Relaxed point defects in LiMg2Al5Te10 (I-4)

Each is one defect in a periodic cell, named by the atoms that it adds and removes. Nearby atoms may have rearranged, and its site needn't be the most stable one. Unless it was free, the lattice is the bulk crystal's, which may come from another functional.

Al in place of one Te atom (Al21Li4Mg8Te39, charge +1), relaxed in r2SCAN+rVV10:
72
Lattice="0 0 11.7602 13.9355 0 0 0 13.9355 0" pbc="T T T"
Mg 8.361 2.824 0.03
Al 4.189 1.337 0.118
Al 7.063 6.644 0.089
Mg 5.591 10.898 0.128
Al 9.798 12.519 0.084
Te 0.642 4.823 1.332
Te 13.304 9.158 1.481
Te 2.166 0.663 1.566
Te 6.169 2.158 1.621
Te 9.011 7.76 1.55
Te 7.773 11.826 1.599
Te 11.77 13.309 1.568
Te 10.544 3.498 1.65
Te 3.431 10.114 1.681
Al 5.732 6.089 2.286
Al 1.442 2.782 2.85
Al 9.791 5.68 2.886
Li 0.054 6.977 2.902
Al 12.515 11.238 2.943
Al 6.952 13.93 2.926
Al 4.3 8.074 3.205
Te 9.096 0.827 4.197
Te 3.509 3.762 4.205
Te 10.403 10.347 4.242
Te 4.819 13.138 4.236
Te 13.287 2.033 4.272
Te 7.608 5.059 4.251
Te 0.745 11.983 4.251
Te 11.817 6.374 4.443
Te 6.347 9.219 4.37
Te 2.085 7.61 4.58
Mg 4.056 1.427 5.716
Al 8.301 2.819 5.662
Al 0.03 0.013 5.844
Al 5.55 11.182 5.844
Mg 9.785 12.561 5.837
Mg 12.535 4.105 5.945
Al 11.082 8.467 5.939
Al 2.825 5.556 6.036
Li 6.954 7.15 6.008
Mg 1.396 9.923 6.013
Te 6.309 2.17 7.233
Te 10.226 3.522 7.347
Te 7.602 11.742 7.429
Te 11.976 13.255 7.434
Te 1.977 0.728 7.465
Te 4.806 6.311 7.507
Te 9.182 7.626 7.484
Te 13.055 9.245 7.48
Te 3.665 10.459 7.526
Te 0.767 4.908 7.59
Al 11.167 1.459 8.727
Li 6.943 0.026 8.826
Al 5.666 4.235 8.787
Al 13.857 7.153 8.783
Al 8.35 9.631 8.915
Al 2.763 12.533 8.857
Te 7.866 4.91 10.04
Te 3.675 3.186 10.111
Te 11.771 6.186 10.105
Te 2.102 7.738 10.105
Te 10.455 10.637 10.139
Te 13.208 2.229 10.181
Te 0.723 11.731 10.249
Te 9.16 0.636 10.265
Te 6.275 8.725 10.295
Te 4.846 13.191 10.38
Mg 1.7 4.995 10.501
Mg 11.133 8.415 11.647
Li 13.928 0.006 11.73
Al 12.403 4.177 11.705
Al 1.477 9.724 11.736

Al in place of one Te atom (Al21Li4Mg8Te39, charge +3), loosely relaxed in r2SCAN+rVV10:
72
Lattice="0 0 11.7602 13.9355 0 0 0 13.9355 0" pbc="T T T"
Mg 2.993 5.522 0.05
Li 0.04 0.08 0.084
Al 4.172 1.428 0.144
Al 12.597 4.227 0.073
Al 7.031 7.108 0.111
Mg 5.629 11.178 0.119
Al 9.78 12.609 0.142
Mg 8.41 2.768 0.275
Al 11.337 9.01 0.734
Te 0.743 4.812 1.576
Te 11.785 13.221 1.62
Te 2.226 0.64 1.66
Te 6.15 2.142 1.724
Te 10.668 3.542 1.691
Te 5.109 6.303 1.697
Te 9.061 7.805 1.657
Te 3.374 10.551 1.709
Te 7.804 11.855 1.68
Al 12.242 10.906 2.717
Li 0.063 7.096 2.861
Al 6.979 0.021 3.041
Al 1.482 2.698 3.038
Al 9.787 5.636 3.001
Al 4.299 8.428 3.018
Te 0.501 11.761 4.119
Te 9.149 0.86 4.302
Te 13.226 1.933 4.282
Te 7.685 4.892 4.316
Te 6.371 9.201 4.349
Te 3.519 3.688 4.374
Te 11.882 6.435 4.427
Te 2.19 7.657 4.44
Te 10.303 10.306 4.399
Te 4.879 13.129 4.38
Al 8.386 2.887 5.772
Al 13.894 13.797 5.781
Mg 4.126 1.415 5.864
Mg 12.726 4.144 5.877
Li 6.883 6.989 5.863
Mg 1.409 9.887 5.949
Al 5.601 11.126 5.905
Mg 9.844 12.616 5.898
Al 2.814 5.602 6.032
Al 11.218 8.466 5.99
Te 1.906 0.674 7.386
Te 6.39 2.227 7.372
Te 10.443 3.47 7.421
Te 9.101 7.741 7.408
Te 4.808 6.376 7.521
Te 3.647 10.442 7.531
Te 7.676 11.763 7.481
Te 11.996 13.216 7.547
Te 0.797 4.933 7.617
Te 13.145 9.224 7.58
Al 5.51 4.255 8.808
Al 2.739 12.558 8.788
Li 6.979 0.044 8.862
Al 11.305 1.42 8.915
Al 0.053 7.121 8.866
Al 8.446 9.739 9.008
Mg 9.908 5.708 9.059
Te 13.334 2.332 10.227
Te 3.489 3.321 10.189
Te 2.233 7.714 10.222
Te 6.265 8.978 10.23
Te 0.679 11.777 10.224
Te 9.173 0.698 10.312
Te 4.789 13.339 10.3
Te 7.593 4.946 10.399
Te 10.561 10.558 10.389
Te 12.036 6.626 10.678
Al 1.995 9.955 11.398

Al in place of one Te atom (Al21Li4Mg8Te39, charge +5), loosely relaxed in r2SCAN+rVV10:
72
Lattice="0 0 11.7602 13.9355 0 0 0 13.9355 0" pbc="T T T"
Mg 8.545 2.861 0.02
Mg 5.637 11.062 0.102
Al 9.848 12.569 0.076
Te 0.678 4.849 1.374
Te 6.237 1.967 1.501
Te 13.274 9.18 1.504
Te 3.273 10.554 1.492
Te 2.176 0.565 1.587
Te 8.898 7.802 1.57
Te 7.834 11.809 1.594
Te 11.785 13.358 1.584
Te 10.634 3.464 1.671
Al 1.298 2.682 2.712
Al 9.77 5.633 2.767
Li 13.825 6.964 2.882
Al 12.498 11.274 2.946
Al 7.066 13.786 3.08
Al 3.954 8.952 3.331
Al 5.737 3.642 3.399
Te 9.2 0.85 4.196
Te 6.294 9.211 4.24
Te 10.384 10.346 4.217
Te 4.823 13.126 4.221
Te 13.28 2.025 4.298
Te 0.735 11.993 4.256
Te 3.351 3.593 4.399
Te 7.712 4.923 4.445
Te 11.679 6.364 4.425
Te 2.046 7.626 4.442
Al 5.548 11.175 5.839
Mg 9.887 12.569 5.802
Mg 4.079 1.204 5.95
Al 8.5 2.705 5.867
Mg 12.55 4.141 5.923
Al 11.059 8.488 5.924
Al 0.015 13.926 5.863
Li 6.896 7.216 5.989
Mg 1.304 9.934 6.027
Al 2.851 5.735 6.095
Te 6.343 2.204 7.263
Te 7.615 11.869 7.303
Te 1.908 0.731 7.527
Te 10.333 3.566 7.488
Te 0.794 4.961 7.539
Te 4.832 6.411 7.535
Te 9.126 7.691 7.46
Te 13.003 9.253 7.484
Te 3.641 10.441 7.477
Te 11.99 13.255 7.468
Li 6.978 0.06 8.832
Al 11.269 1.462 8.785
Al 5.594 4.269 8.755
Al 13.848 7.178 8.773
Al 8.404 9.816 8.763
Al 2.705 12.502 8.824
Te 3.603 3.218 10.05
Te 7.762 4.902 10.098
Te 11.78 6.217 10.133
Te 2.092 7.802 10.104
Te 6.222 8.978 10.073
Te 10.466 10.683 10.124
Te 0.612 11.756 10.138
Te 13.312 2.263 10.202
Te 9.187 0.668 10.255
Te 4.83 13.246 10.285
Mg 1.732 5.097 10.573
Al 7.549 7.147 11.255
Mg 11.139 8.475 11.644
Al 1.313 9.78 11.645
Al 12.46 4.203 11.685
Li 13.907 13.928 11.698
Al 4.019 1.324 11.753

Al in place of one Te atom (Al21Li4Mg8Te39, charge -1), relaxed in r2SCAN+rVV10:
72
Lattice="0 0 11.7602 13.9355 0 0 0 13.9355 0" pbc="T T T"
Mg 5.553 10.887 0.04
Al 4.203 1.384 0.114
Mg 8.35 2.741 0.103
Al 9.783 12.297 0.297
Te 0.644 4.785 1.472
Te 13.278 9.116 1.479
Al 7.553 11.855 1.48
Te 11.897 13.256 1.535
Te 2.174 0.651 1.563
Te 10.601 3.481 1.607
Te 5.013 6.293 1.583
Te 8.94 7.714 1.565
Te 3.24 10.487 1.555
Te 6.182 2.04 1.675
Al 1.425 2.705 2.947
Al 9.687 5.565 2.914
Al 4.265 8.472 2.867
Al 12.591 11.242 2.949
Li 0.064 6.974 2.963
Al 6.981 13.771 3.035
Te 6.367 9.373 4.134
Te 10.464 10.377 4.246
Te 9.09 0.869 4.312
Te 13.216 1.97 4.293
Te 3.507 3.626 4.269
Te 7.638 4.834 4.322
Te 0.77 11.977 4.338
Te 11.768 6.344 4.387
Te 2.263 7.632 4.42
Te 4.75 13.233 4.392
Al 8.425 2.864 5.836
Li 6.959 7.117 5.759
Al 5.518 11.202 5.804
Mg 9.82 12.608 5.821
Al 13.93 0.011 5.907
Mg 4.092 1.462 5.937
Al 2.845 5.531 5.946
Al 11.102 8.419 5.911
Mg 12.528 4.11 5.95
Mg 1.427 9.826 5.968
Te 6.375 2.18 7.399
Te 4.833 6.281 7.418
Te 9.132 7.629 7.383
Te 13.135 9.076 7.449
Te 7.616 11.752 7.356
Te 1.929 0.736 7.536
Te 10.32 3.509 7.543
Te 0.819 4.836 7.469
Te 3.667 10.417 7.503
Te 11.962 13.216 7.492
Al -0.001 6.956 8.79
Al 8.43 9.675 8.83
Al 2.735 12.507 8.816
Al 11.176 1.393 8.875
Al 5.592 4.244 8.853
Li 7.011 13.915 8.895
Te 6.245 8.811 10.039
Te 11.824 6.164 10.142
Te 2.121 7.75 10.127
Te 10.531 10.578 10.102
Te 0.638 11.725 10.131
Te 13.276 2.188 10.189
Te 3.522 3.318 10.188
Te 7.731 4.936 10.217
Te 4.788 13.242 10.311
Te 9.195 0.518 10.402
Al 12.504 4.149 11.683
Mg 2.871 5.565 11.697
Al 6.991 6.952 11.725
Mg 11.078 8.371 11.656
Al 1.371 9.756 11.652
Li 0.065 13.92 11.696

Al in place of one Te atom (Al21Li4Mg8Te39, charge -3), loosely relaxed in r2SCAN+rVV10:
72
Lattice="0 0 11.7602 13.9355 0 0 0 13.9355 0" pbc="T T T"
Al 4.124 1.524 0.03
Mg 5.532 11.029 0.049
Li 0.023 13.916 0.01
Al 9.778 12.494 0.081
Mg 3.367 5.786 0.183
Al 6.41 6.793 0.34
Te 0.7 4.84 1.369
Te 13.333 9.141 1.434
Te 8.891 7.676 1.488
Te 2.187 0.695 1.564
Te 6.168 2.148 1.587
Te 10.562 3.498 1.589
Te 3.379 10.302 1.617
Te 7.765 11.789 1.602
Te 11.77 13.26 1.57
Al 5.211 5.46 2.115
Al 4.485 7.844 2.461
Al 1.408 2.798 2.879
Al 9.637 5.632 2.856
Al 12.54 11.182 2.929
Al 6.952 13.933 2.891
Li 0.037 6.95 2.974
Te 9.077 0.819 4.238
Te 6.246 9.157 4.208
Te 4.832 13.158 4.243
Te 13.224 1.998 4.267
Te 3.44 3.638 4.327
Te 7.597 4.814 4.291
Te 10.448 10.311 4.259
Te 0.733 11.959 4.285
Te 11.716 6.333 4.397
Te 2.222 7.636 4.378
Al 5.562 11.083 5.718
Mg 4.123 1.398 5.817
Al 8.412 2.849 5.786
Li 6.929 7.076 5.806
Mg 9.802 12.554 5.786
Al 0.013 0.013 5.851
Mg 12.542 4.138 5.938
Al 2.768 5.636 5.944
Mg 1.418 9.759 5.932
Al 11.099 8.401 5.96
Te 6.346 2.182 7.333
Te 7.602 11.783 7.327
Te 4.798 6.296 7.412
Te 9.12 7.66 7.446
Te 11.963 13.234 7.439
Te 1.965 0.73 7.469
Te 10.325 3.488 7.498
Te 0.788 4.846 7.501
Te 13.121 9.086 7.489
Te 3.651 10.474 7.459
Li 6.972 0.01 8.817
Al 11.214 1.417 8.832
Al 5.566 4.26 8.84
Al 2.741 12.521 8.807
Al 0.007 6.969 8.851
Al 8.327 9.708 8.864
Te 3.441 3.414 10.128
Te 7.648 5.106 10.127
Te 11.798 6.169 10.147
Te 10.47 10.617 10.139
Te 13.265 2.158 10.22
Te 2.133 7.731 10.151
Te 6.261 8.929 10.211
Te 0.679 11.763 10.181
Te 9.143 0.66 10.323
Te 4.786 13.336 10.312
Mg 8.314 2.996 11.742
Al 12.516 4.172 11.708
Mg 11.052 8.36 11.723
Al 1.514 9.779 11.658

Al in place of one Te atom (Al21Li4Mg8Te39, charge +2, atomic moments summing to 0.4 μB), loosely relaxed in r2SCAN+rVV10:
72
Lattice="0 0 11.7602 13.9355 0 0 0 13.9355 0" pbc="T T T"
Li 0.016 0.19 0.064
Al 4.173 1.455 0.141
Al 12.569 4.196 0.062
Al 7.004 7.085 0.116
Mg 5.567 11.125 0.112
Mg 8.403 2.735 0.235
Al 9.846 12.521 0.192
Al 1.123 10.072 0.407
Al 11.301 8.784 0.577
Te 0.71 4.83 1.558
Te 11.893 13.12 1.63
Te 2.219 0.694 1.653
Te 6.156 2.147 1.724
Te 10.646 3.502 1.681
Te 5.049 6.309 1.676
Te 9.013 7.772 1.689
Te 3.375 10.555 1.735
Te 7.792 11.818 1.672
Al 12.866 10.794 2.421
Li 0.031 7.312 2.588
Al 1.475 2.743 3.043
Al 9.796 5.605 3.01
Al 4.253 8.457 3.017
Al 6.97 13.931 3.016
Te 10.755 10.275 4.131
Te 0.782 11.905 4.198
Te 9.146 0.828 4.259
Te 13.254 1.948 4.328
Te 7.695 4.881 4.344
Te 3.504 3.7 4.423
Te 11.962 6.372 4.351
Te 2.129 7.653 4.407
Te 6.336 9.182 4.376
Te 4.885 13.147 4.403
Mg 9.964 12.492 5.686
Al 8.376 2.835 5.757
Al 0.022 13.823 5.841
Mg 4.093 1.404 5.916
Mg 12.766 4.16 5.916
Li 6.833 6.982 5.897
Al 11.335 8.445 5.872
Al 5.572 11.12 5.928
Al 2.776 5.642 6.044
Mg 1.476 9.903 5.969
Te 9.159 7.787 7.277
Te 6.385 2.219 7.392
Te 10.438 3.421 7.387
Te 7.767 11.748 7.361
Te 1.929 0.645 7.506
Te 11.977 13.192 7.492
Te 4.742 6.42 7.583
Te 13.166 9.243 7.556
Te 3.668 10.413 7.622
Te 0.798 5.016 7.687
Al 5.485 4.267 8.803
Li 7.009 13.911 8.838
Al 11.289 1.368 8.899
Mg 9.828 5.696 8.918
Al 8.475 9.735 8.943
Al 2.696 12.488 8.934
Al 0.063 7.207 8.96
Te 13.317 2.343 10.175
Te 3.477 3.369 10.211
Te 6.311 8.966 10.202
Te 9.201 0.613 10.346
Te 0.591 11.879 10.346
Te 4.803 13.342 10.328
Te 7.583 4.939 10.376
Te 10.582 10.512 10.358
Te 11.927 6.533 10.591
Te 1.942 8.026 10.588
Mg 2.908 5.655 11.734

Al in place of one Te atom (Al21Li4Mg8Te39, charge +4, atomic moments summing to 0.4 μB), loosely relaxed in r2SCAN+rVV10:
72
Lattice="0 0 11.7602 13.9355 0 0 0 13.9355 0" pbc="T T T"
Mg 5.654 11.07 0.088
Al 9.825 12.558 0.077
Te 6.233 2.002 1.411
Te 0.679 4.846 1.367
Te 13.279 9.188 1.508
Te 3.293 10.533 1.483
Te 2.182 0.596 1.586
Te 8.905 7.793 1.59
Te 7.83 11.799 1.616
Te 11.77 13.359 1.577
Te 10.614 3.468 1.66
Al 1.332 2.709 2.763
Al 9.749 5.614 2.815
Li 13.867 6.968 2.865
Al 12.499 11.285 2.944
Al 7.01 13.87 2.979
Al 3.959 8.942 3.342
Al 5.946 3.022 3.873
Te 9.141 0.891 4.188
Te 10.392 10.358 4.22
Te 4.814 13.159 4.222
Te 13.251 2.013 4.273
Te 6.295 9.221 4.259
Te 0.737 12.001 4.251
Te 3.35 3.651 4.357
Te 7.705 4.952 4.429
Te 11.715 6.373 4.407
Te 2.046 7.634 4.46
Al 8.498 2.803 5.847
Al 5.548 11.208 5.826
Mg 9.863 12.612 5.766
Al 0.014 0.007 5.853
Mg 4.054 1.308 5.9
Mg 12.55 4.132 5.904
Al 11.066 8.481 5.911
Li 6.882 7.175 5.974
Mg 1.306 9.941 6.024
Al 2.851 5.682 6.067
Te 6.345 2.252 7.271
Te 7.62 11.878 7.301
Te 9.121 7.69 7.433
Te 11.982 13.248 7.446
Te 1.916 0.73 7.513
Te 10.362 3.558 7.497
Te 0.768 4.986 7.527
Te 4.803 6.422 7.531
Te 12.996 9.272 7.481
Te 3.643 10.453 7.468
Al 8.413 9.811 8.747
Li 6.97 0.079 8.823
Al 11.287 1.454 8.781
Al 5.582 4.3 8.771
Al 13.834 7.194 8.771
Al 2.704 12.507 8.815
Te 3.593 3.222 10.036
Te 7.776 4.919 10.08
Te 11.771 6.226 10.141
Te 2.077 7.78 10.11
Te 6.243 8.971 10.074
Te 10.465 10.674 10.128
Te 0.618 11.758 10.145
Te 9.201 0.658 10.24
Te 13.313 2.265 10.225
Te 4.817 13.246 10.272
Mg 1.646 5.039 10.516
Al 7.561 7.14 11.277
Al 1.321 9.773 11.642
Al 12.451 4.211 11.705
Mg 11.132 8.472 11.67
Li 13.927 13.931 11.725
Al 4.042 1.34 11.754
Mg 8.528 2.856 11.758

Al in place of one Te atom (Al21Li4Mg8Te39, charge -2, atomic moments summing to 0.3 μB), loosely relaxed in r2SCAN+rVV10:
72
Lattice="0 0 11.7602 13.9355 0 0 0 13.9355 0" pbc="T T T"
Al 4.126 1.456 0.026
Mg 8.305 2.942 0.015
Mg 3.064 5.461 0.072
Mg 5.567 10.986 0.074
Al 9.781 12.51 0.082
Al 6.793 6.809 0.194
Te 0.598 4.798 1.416
Te 2.164 0.683 1.549
Te 9.007 7.738 1.504
Te 13.343 9.139 1.46
Te 6.125 2.156 1.58
Te 10.545 3.502 1.598
Te 7.769 11.809 1.608
Te 11.772 13.27 1.571
Te 3.406 10.312 1.66
Al 5.062 5.869 1.775
Al 6.928 0.015 2.887
Al 1.403 2.765 2.902
Al 9.665 5.644 2.87
Al 4.419 8.054 2.861
Al 12.538 11.195 2.935
Li 0.037 6.959 2.977
Te 9.056 0.841 4.21
Te 7.538 4.874 4.188
Te 13.222 1.982 4.278
Te 3.461 3.671 4.271
Te 6.336 9.204 4.323
Te 10.459 10.325 4.284
Te 0.736 11.96 4.285
Te 4.819 13.158 4.254
Te 11.733 6.346 4.415
Te 2.182 7.646 4.464
Al 8.359 2.897 5.703
Mg 4.085 1.426 5.791
Al 5.56 11.142 5.79
Mg 9.787 12.586 5.782
Mg 12.547 4.131 5.932
Li 6.96 7.037 5.859
Al 13.931 13.932 5.859
Al 2.785 5.587 5.966
Al 11.124 8.415 5.979
Mg 1.402 9.818 5.982
Te 6.335 2.194 7.284
Te 10.289 3.494 7.422
Te 4.798 6.296 7.437
Te 7.611 11.8 7.368
Te 11.945 13.225 7.444
Te 1.959 0.693 7.463
Te 0.795 4.823 7.504
Te 9.145 7.658 7.456
Te 13.136 9.086 7.533
Te 3.661 10.447 7.494
Li 6.956 0.045 8.817
Al 11.179 1.432 8.787
Al 5.578 4.244 8.825
Al 2.748 12.502 8.826
Al 0.033 6.95 8.857
Al 8.352 9.701 8.864
Te 3.444 3.278 10.035
Te 7.734 5.025 10.073
Te 11.798 6.155 10.115
Te 10.472 10.633 10.14
Te 13.237 2.167 10.181
Te 2.156 7.676 10.202
Te 6.28 8.882 10.21
Te 0.708 11.715 10.216
Te 9.136 0.661 10.311
Te 4.808 13.275 10.323
Al 12.463 4.148 11.68
Mg 11.135 8.374 11.663
Al 1.537 9.735 11.705
Li 0.002 13.914 11.738

Mg in place of one Li atom (Al40Li7Mg17Te80, charge +1), relaxed in r2SCAN+rVV10:
144
Lattice="0 13.9355 -11.7602 13.9355 0 -11.7602 -13.9355 0 -11.7602" pbc="T T T"
Te 0.738 11.976 -30.985
Mg -4.114 12.547 -29.459
Mg 1.393 9.818 -29.318
Te -6.338 11.751 -27.937
Te -0.812 9.101 -27.774
Te 3.639 10.446 -27.796
Te -1.969 13.205 -27.804
Al 0.003 6.973 -26.458
Al 2.719 12.52 -26.466
Al -5.551 9.69 -26.445
Te -2.135 6.15 -25.147
Te 2.131 7.778 -25.139
Te 6.241 8.938 -25.112
Te -3.473 10.607 -25.124
Te 0.646 11.765 -25.107
Te -9.143 13.295 -24.984
Te 4.787 13.304 -24.983
Al -1.447 4.183 -23.572
Mg 2.87 5.59 -23.593
Mg -2.858 8.363 -23.588
Al 1.428 9.798 -23.613
Al -6.967 6.969 -23.519
Mg 5.575 11.079 -23.453
Al 9.756 12.493 -23.471
Mg -8.346 11.065 -23.446
Al -4.138 12.508 -23.428
Te 0.64 4.793 -22.056
Te -0.631 9.148 -22.06
Te 2.2 0.681 -21.915
Te -3.335 3.469 -21.908
Te 5.005 6.24 -21.927
Te -4.998 7.695 -21.927
Te 8.931 7.698 -21.924
Te -10.6 10.469 -21.905
Te 3.329 10.465 -21.917
Te -6.155 11.803 -21.901
Te 7.79 11.803 -21.895
Te -2.17 13.288 -21.935
Te 11.737 13.258 -21.913
Al -4.251 5.561 -20.58
Li -0.001 6.976 -20.575
Al -9.687 8.375 -20.58
Al 4.245 8.386 -20.596
Al -1.416 11.215 -20.575
Al -6.961 13.932 -20.584
Al 1.393 2.763 -20.525
Al 12.541 11.173 -20.525
Te -4.843 0.803 -19.258
Te -9.092 13.136 -19.257
Te 4.836 13.123 -19.267
Te -0.739 1.964 -19.223
Te 3.502 3.635 -19.248
Te -6.321 4.796 -19.224
Te 7.621 4.796 -19.225
Te -7.618 9.142 -19.225
Te 6.314 9.14 -19.227
Te -3.492 10.298 -19.246
Te 10.43 10.303 -19.247
Te 0.731 11.967 -19.239
Te -2.179 6.337 -19.1
Te -11.759 7.601 -19.099
Te 2.183 7.598 -19.104
Mg 4.112 1.392 -17.699
Al -5.535 2.829 -17.733
Al 8.396 2.823 -17.737
Al -8.401 11.109 -17.733
Al 5.542 11.114 -17.737
Mg -4.12 12.544 -17.723
Al 0.001 0.002 -17.619
Mg -1.394 4.122 -17.556
Li -6.968 6.969 -17.639
Li 6.968 6.969 -17.641
Mg 1.391 9.824 -17.583
Al -11.107 5.536 -17.548
Al 2.822 5.541 -17.546
Al -2.827 8.402 -17.549
Al 11.115 8.397 -17.546
Te -7.598 2.177 -16.182
Te 6.339 2.186 -16.179
Te -6.336 11.759 -16.181
Te -9.14 6.318 -16.054
Te 4.796 6.315 -16.058
Te -4.793 7.618 -16.056
Te 9.141 7.623 -16.058
Te -1.962 13.2 -16.058
Te 1.97 0.733 -16.042
Te -3.639 3.491 -16.034
Te 10.301 3.505 -16.033
Te -13.133 4.844 -16.024
Te 0.814 4.835 -16.014
Te -0.799 9.092 -16.024
Te 3.636 10.434 -16.035
Al 11.173 1.395 -14.757
Al 2.763 12.541 -14.755
Li -6.96 0 -14.707
Li 6.96 0.001 -14.708
Al -2.72 1.416 -14.706
Al -8.376 4.248 -14.7
Al 5.549 4.246 -14.686
Al -0.004 6.962 -14.697
Al -5.561 9.686 -14.701
Te 13.255 2.205 -13.369
Te -10.469 3.335 -13.374
Te 3.471 3.33 -13.363
Te -6.243 5 -13.353
Te 7.695 5.006 -13.357
Te -2.132 6.158 -13.377
Te 2.132 7.788 -13.388
Te 6.237 8.932 -13.355
Te -3.469 10.602 -13.375
Te 0.677 11.738 -13.367
Te -0.647 2.172 -13.346
Te -4.789 0.633 -13.222
Te 9.142 0.644 -13.226
Al -1.427 4.139 -11.852
Mg -13.935 0.005 -11.762
Li 0.001 0.001 -11.76
Mg 2.857 5.576 -11.828
Al -6.967 6.969 -11.762
Mg -2.872 8.348 -11.832
Al 1.446 9.757 -11.811
Al -9.753 1.447 -11.709
Al 4.139 1.428 -11.668
Mg -5.575 2.859 -11.693
Mg 8.345 2.873 -11.688
Te 0.632 4.789 -10.298
Te -0.641 9.144 -10.296
Te 2.171 0.648 -10.174
Te -3.329 3.473 -10.157
Te 5 6.243 -10.17
Te -7.787 2.134 -10.131
Te 6.158 2.132 -10.142
Al 6.964 0.003 -8.824
Al 1.415 2.72 -8.814
Al -4.247 5.55 -8.836
Li 0 6.961 -8.814
Te -4.834 0.814 -7.508
Te -0.732 1.971 -7.477
Te 3.489 3.639 -7.486
Te -2.186 6.339 -7.344
Mg 4.12 1.394 -5.963
Al 0.002 0.001 -5.901
Mg -1.39 4.115 -5.821
Te 1.964 0.738 -4.296

Al in place of one Mg atom (Al41Li8Mg15Te80, charge +1), relaxed in r2SCAN+rVV10:
144
Lattice="0 13.9355 -11.7602 13.9355 0 -11.7602 -13.9355 0 -11.7602" pbc="T T T"
Te 0.724 11.973 -31.002
Mg -4.105 12.542 -29.457
Mg 1.379 9.817 -29.357
Al 0.006 13.93 -29.395
Te -6.326 11.762 -27.923
Te -0.809 9.104 -27.789
Te 3.649 10.412 -27.83
Te -1.962 13.209 -27.804
Al -0.002 6.968 -26.477
Al 2.717 12.467 -26.51
Al -5.547 9.691 -26.435
Te 2.147 7.771 -25.162
Te -2.119 6.169 -25.138
Te -3.467 10.615 -25.116
Te 0.659 11.774 -25.11
Te 6.219 9.045 -25.049
Te -9.148 13.302 -24.981
Te 4.81 13.213 -24.942
Al 1.452 9.792 -23.665
Al -1.425 4.148 -23.614
Mg 2.845 5.57 -23.592
Mg -2.825 8.371 -23.586
Al -6.959 6.976 -23.52
Al 6.969 6.984 -23.473
Al 5.587 11.101 -23.481
Al 9.767 12.506 -23.485
Li 13.903 13.924 -23.506
Mg -8.356 11.08 -23.447
Al -4.149 12.516 -23.429
Te 0.632 4.789 -22.051
Te -0.564 9.166 -22.054
Te 3.462 10.485 -22.001
Te 7.667 11.783 -21.97
Te 2.162 0.655 -21.942
Te -3.315 3.476 -21.907
Te 4.995 6.242 -21.925
Te -4.98 7.7 -21.938
Te 8.948 7.708 -21.919
Te -10.607 10.463 -21.918
Te -6.156 11.807 -21.899
Te -2.166 13.28 -21.941
Te 11.689 13.262 -21.929
Al 1.416 2.721 -20.569
Al -4.236 5.559 -20.595
Li 0.008 6.97 -20.571
Al -9.689 8.38 -20.606
Al 4.305 8.378 -20.565
Al -1.405 11.219 -20.57
Al 12.512 11.204 -20.569
Te -4.865 0.773 -19.283
Te -3.49 10.295 -19.255
Te -9.103 13.133 -19.282
Te -0.72 1.964 -19.221
Te 3.497 3.645 -19.25
Te -6.31 4.793 -19.237
Te 7.621 4.795 -19.218
Te -7.617 9.135 -19.238
Te 6.35 9.151 -19.197
Te 10.431 10.303 -19.245
Te 0.741 11.959 -19.235
Te 4.808 13.115 -19.236
Te -2.182 6.343 -19.093
Te -11.75 7.598 -19.114
Te 2.204 7.635 -19.12
Al -8.396 11.115 -17.768
Mg 4.118 1.393 -17.726
Al -5.545 2.815 -17.747
Al 8.402 2.819 -17.731
Li -6.967 6.966 -17.654
Al 5.543 11.113 -17.697
Mg -4.093 12.557 -17.738
Mg -1.39 4.113 -17.569
Al 2.835 5.548 -17.557
Li 6.974 6.958 -17.621
Mg 1.388 9.83 -17.554
Al -11.112 5.55 -17.546
Al -2.827 8.407 -17.544
Al 11.103 8.396 -17.549
Te -7.596 2.187 -16.174
Te 6.332 2.171 -16.178
Te -6.338 11.781 -16.208
Te -3.648 3.489 -16.052
Te -9.128 6.322 -16.057
Te -1.962 13.204 -16.06
Te 1.998 0.707 -16.039
Te 10.297 3.501 -16.036
Te -13.121 4.834 -16.017
Te 0.818 4.845 -16.034
Te 4.796 6.308 -16.044
Te 9.141 7.624 -16.046
Te -4.823 7.65 -16.044
Te -0.812 9.097 -16.011
Te 3.636 10.436 -16.021
Li -6.968 0.007 -14.692
Li 6.976 -0.001 -14.701
Al -2.727 1.419 -14.714
Al 11.225 1.42 -14.73
Al 5.559 4.233 -14.685
Al -8.385 4.252 -14.688
Al 0.005 6.965 -14.699
Al -5.544 9.749 -14.717
Al 2.72 12.521 -14.702
Te -0.655 2.179 -13.356
Te -10.456 3.331 -13.361
Te 3.488 3.273 -13.366
Te -6.253 5.058 -13.352
Te -2.132 6.152 -13.394
Te 2.132 7.765 -13.377
Te -3.467 10.604 -13.375
Te 13.279 2.166 -13.339
Te 7.694 4.996 -13.345
Te 6.241 8.939 -13.35
Te 0.65 11.759 -13.338
Te 9.142 0.65 -13.235
Te -4.789 0.65 -13.22
Al -1.426 4.146 -11.854
Al 1.435 9.786 -11.853
Li -0.003 0.014 -11.765
Mg 2.866 5.555 -11.838
Mg -2.846 8.345 -11.839
Al -9.794 1.424 -11.667
Mg -5.583 2.883 -11.694
Mg 8.375 2.873 -11.677
Al 4.146 1.42 -11.623
Te 0.64 4.782 -10.302
Te -0.636 9.15 -10.304
Te 2.165 0.648 -10.162
Te -3.331 3.481 -10.163
Te 5.006 6.235 -10.178
Te -7.779 2.138 -10.147
Te 6.165 2.133 -10.131
Al -6.965 0.006 -8.833
Al 6.908 0.006 -8.796
Al 1.414 2.732 -8.795
Al -4.241 5.548 -8.821
Li 0.002 6.966 -8.828
Te -4.836 0.817 -7.514
Te -0.73 1.967 -7.473
Te 3.501 3.644 -7.476
Te -2.177 6.339 -7.343
Al 0.013 0.002 -5.885
Mg 4.104 1.404 -5.931
Mg -1.388 4.113 -5.81
Te 1.966 0.726 -4.281
